Relaxed structures: Fm-3m HfN(100) on P212121 Ag2SiO3(001)

6 cells of HfN(100) on 2 of Ag2SiO3(001), with [001] along [100]; the film is strained by +3.3% and +0.8% in the plane and −0.4% along its normal. The learned potential PET-MAD placed the film on the substrate, for up to three pairs of terminations. DFT then relaxed up to 6 Å on each side of the interface, with the rest of the substrate held and the rest of the film rigid, and the same atoms of each slab alone.

The interface (40 Ag, 36 Hf, 36 N, 60 O and 20 Si atoms), relaxed in r2SCAN+rVV10:
192
Lattice="4.551 0 0 0 13.9951 0 0 0 51.2" pbc="T T F"
Ag 2.228 3.841 6.715
O 0.857 5.483 6.7
Ag 2.228 10.839 6.715
O 0.857 12.48 6.7
Si 0.276 5.887 8.111
Si 0.276 12.885 8.111
Ag 0.026 2.423 8.171
Ag 0.026 9.421 8.171
O 4.107 0.311 8.323
O 4.107 7.309 8.323
O 3.71 4.683 8.504
O 3.71 11.68 8.504
O 1.866 3.052 9.378
O 1.408 5.716 9.359
O 1.866 10.05 9.378
O 1.408 12.713 9.359
Si 2.497 4.51 9.615
Si 2.497 11.508 9.615
Ag 2.741 0.867 9.995
Ag 2.741 7.865 9.995
O 3.188 4.656 11.082
O 3.188 11.653 11.082
Ag 0.061 2.832 11.178
Ag 0.061 9.829 11.178
Ag 4.511 6.362 11.644
Ag 4.511 13.36 11.644
O 1.38 1.079 11.812
O 1.38 8.077 11.812
Ag 1.829 4.428 12.754
Ag 1.829 11.425 12.754
Si 2.044 0.983 13.293
Si 2.044 7.981 13.293
O 3.176 2.179 13.412
O 3.176 9.176 13.412
O 2.69 6.538 13.562
O 2.69 13.536 13.562
O 0.414 3.958 14.285
O 0.414 10.956 14.285
O 0.9 1.32 14.435
O 0.9 8.318 14.435
Si 4.32 2.515 14.553
Si 4.32 9.513 14.553
Ag 4.105 6.069 15.093
Ag 4.105 13.066 15.093
O 3.623 2.427 16.022
O 3.623 9.425 16.022
Ag 2.177 4.162 16.125
Ag 2.177 11.16 16.125
Ag 2.374 0.663 16.698
Ag 2.374 7.661 16.698
O 0.928 5.926 16.801
O 0.928 12.924 16.801
Ag 0.446 2.57 17.73
Ag 0.446 9.567 17.73
Si 0.231 6.014 18.27
Si 0.231 13.012 18.27
O 3.651 4.819 18.388
O 3.651 11.816 18.388
O 4.137 0.459 18.538
O 4.137 7.457 18.538
O 1.861 3.039 19.261
O 1.861 10.037 19.261
O 1.375 5.678 19.411
O 1.375 12.675 19.411
Si 2.507 4.482 19.53
Si 2.507 11.48 19.53
Ag 2.722 0.929 20.069
Ag 2.722 7.926 20.069
O 3.203 4.57 20.999
O 3.203 11.568 20.999
Ag 0.098 2.836 21.102
Ag 0.098 9.833 21.102
Ag 4.453 6.334 21.674
Ag 4.453 13.332 21.674
O 1.348 1.071 21.777
O 1.348 8.069 21.777
Ag 1.829 4.428 22.707
Ag 1.829 11.425 22.707
Si 2.044 0.983 23.246
Si 2.044 7.981 23.246
O 3.176 2.179 23.364
O 3.176 9.176 23.364
O 2.69 6.538 23.515
O 2.69 13.536 23.515
O 0.414 3.958 24.237
O 0.414 10.956 24.237
O 0.9 1.32 24.388
O 0.9 8.318 24.388
Si 4.32 2.515 24.506
Si 4.32 9.513 24.506
Ag 4.105 6.069 25.045
Ag 4.105 13.066 25.045
O 3.621 2.388 25.946
O 3.57 9.46 25.935
Ag 2.096 11.296 26.102
Ag 2.141 4.058 26.286
Ag 1.902 0.596 26.385
Ag 2.358 7.761 26.432
O 0.991 5.974 26.782
O 0.004 11.922 27.057
Ag 0.367 9.789 27.829
Ag 0.109 2.219 27.945
O 3.254 0.171 27.977
Si 3.973 12.776 28.305
Si 1.01 6.331 28.368
O 2.802 3.527 28.65
O 0.486 7.817 28.684
O 2.558 6.196 28.906
O 2.906 11.785 29.136
O 0.284 5.201 29.309
O 0.656 13.174 29.304
Si 3.263 4.819 29.459
Si 1.805 12.437 30.154
Ag 1.506 2.666 30.327
Ag 3.954 1.204 30.469
Ag 3.638 7.815 30.539
Ag 1.424 9.143 30.601
O 2.951 4.664 31.058
O 1.014 11.377 31.104
O 2.606 13.469 31.12
Hf 2.896 4.424 33.002
Hf 0.613 2.052 33.105
Hf 0.644 11.358 33.09
Hf 2.913 13.706 33.082
N 2.884 2.06 33.239
N 0.623 4.41 33.237
Hf 0.632 6.737 33.221
Hf 2.939 9.02 33.161
N 2.891 6.689 33.299
N 0.64 9.073 33.302
N 2.965 11.351 33.282
N 0.607 13.699 33.273
N 0.62 2.051 35.318
N 2.898 4.38 35.345
N 0.628 6.709 35.332
N 2.902 13.707 35.348
Hf 2.897 2.055 35.449
N 2.915 9.044 35.351
N 0.647 11.387 35.366
Hf 0.625 4.356 35.454
Hf 2.906 6.713 35.483
Hf 0.64 9.059 35.495
Hf 2.921 11.37 35.473
Hf 0.625 13.73 35.456
Hf 0.626 2.056 37.633
Hf 0.629 6.716 37.64
N 2.903 2.054 37.733
N 0.629 4.386 37.736
Hf 2.905 4.372 37.654
Hf 2.908 9.046 37.652
Hf 0.635 11.373 37.658
N 2.906 11.393 37.743
N 0.631 13.701 37.733
Hf 2.903 13.718 37.652
N 2.905 6.698 37.751
N 0.632 9.052 37.759
N 0.63 2.049 39.931
Hf 2.905 2.049 39.931
Hf 0.63 4.382 39.931
N 2.905 4.382 39.931
N 0.63 6.714 39.931
Hf 2.905 6.714 39.931
Hf 0.63 9.047 39.931
N 2.905 9.047 39.931
N 0.63 11.379 39.931
Hf 2.905 11.379 39.931
Hf 0.63 13.712 39.931
N 2.905 13.712 39.931
Hf 0.631 2.05 42.169
N 2.907 2.049 42.195
N 0.631 4.381 42.195
Hf 2.907 4.382 42.169
Hf 0.631 6.715 42.169
N 2.907 6.714 42.195
N 0.631 9.046 42.195
Hf 2.907 9.047 42.169
Hf 0.631 11.38 42.169
N 2.907 11.379 42.195
N 0.631 13.711 42.195
Hf 2.907 13.712 42.169
Hf 2.909 2.049 44.313
Hf 0.633 4.381 44.313
Hf 2.909 6.714 44.313
Hf 0.633 9.046 44.313
Hf 2.909 11.379 44.313
Hf 0.633 13.711 44.313
N 0.633 2.049 44.495
N 2.908 4.381 44.495
N 0.633 6.714 44.495
N 2.908 9.046 44.495
N 0.633 11.379 44.495
N 2.908 13.711 44.495

The strained slab of Fm-3m HfN(100) alone (36 Hf and 36 N atoms), relaxed in r2SCAN+rVV10:
72
Lattice="4.551 0 0 0 13.9951 0 0 0 25.6" pbc="T T F"
N 2.889 2.049 7.159
N 0.614 4.381 7.159
N 2.889 6.714 7.159
N 0.614 9.046 7.159
N 2.889 11.379 7.159
N 0.614 13.712 7.159
Hf 0.614 2.049 7.328
Hf 2.889 4.382 7.328
Hf 0.614 6.714 7.328
Hf 2.889 9.047 7.328
Hf 0.614 11.379 7.328
Hf 2.889 13.712 7.328
N 0.614 2.049 9.415
N 2.89 4.382 9.415
N 0.614 6.715 9.415
N 2.89 9.047 9.415
N 0.614 11.379 9.415
N 2.89 13.713 9.415
Hf 2.89 2.05 9.494
Hf 0.614 4.383 9.494
Hf 2.89 6.714 9.494
Hf 0.614 9.047 9.494
Hf 2.89 11.38 9.494
Hf 0.614 13.712 9.494
Hf 0.615 2.05 11.65
Hf 2.89 4.383 11.65
Hf 0.615 6.715 11.65
Hf 2.89 9.048 11.65
Hf 0.615 11.381 11.65
Hf 2.89 13.712 11.65
N 2.89 2.05 11.736
N 0.615 4.383 11.736
N 2.89 6.716 11.736
N 0.615 9.048 11.736
N 2.89 11.38 11.736
N 0.615 13.713 11.736
N 0.615 2.051 13.916
Hf 2.891 2.051 13.916
Hf 0.615 4.383 13.916
N 2.891 4.383 13.916
N 0.615 6.715 13.916
Hf 2.891 6.715 13.916
Hf 0.615 9.048 13.916
N 2.891 9.048 13.916
N 0.615 11.381 13.916
Hf 2.891 11.381 13.916
Hf 0.615 13.713 13.916
N 2.891 13.713 13.916
N 2.893 2.05 16.181
Hf 0.617 2.051 16.155
N 0.617 4.382 16.181
Hf 2.892 4.384 16.155
Hf 0.617 6.716 16.155
N 2.893 6.715 16.181
N 0.617 9.047 16.181
Hf 2.892 9.049 16.155
Hf 0.617 11.381 16.155
N 2.893 11.38 16.181
N 0.617 13.712 16.181
Hf 2.892 13.714 16.155
Hf 2.894 2.05 18.299
Hf 0.619 4.383 18.299
Hf 2.894 6.715 18.299
Hf 0.619 9.048 18.299
Hf 2.894 11.38 18.299
Hf 0.619 13.713 18.299
N 0.618 2.05 18.481
N 2.894 4.383 18.481
N 0.618 6.715 18.481
N 2.894 9.048 18.481
N 0.618 11.38 18.481
N 2.894 13.713 18.481
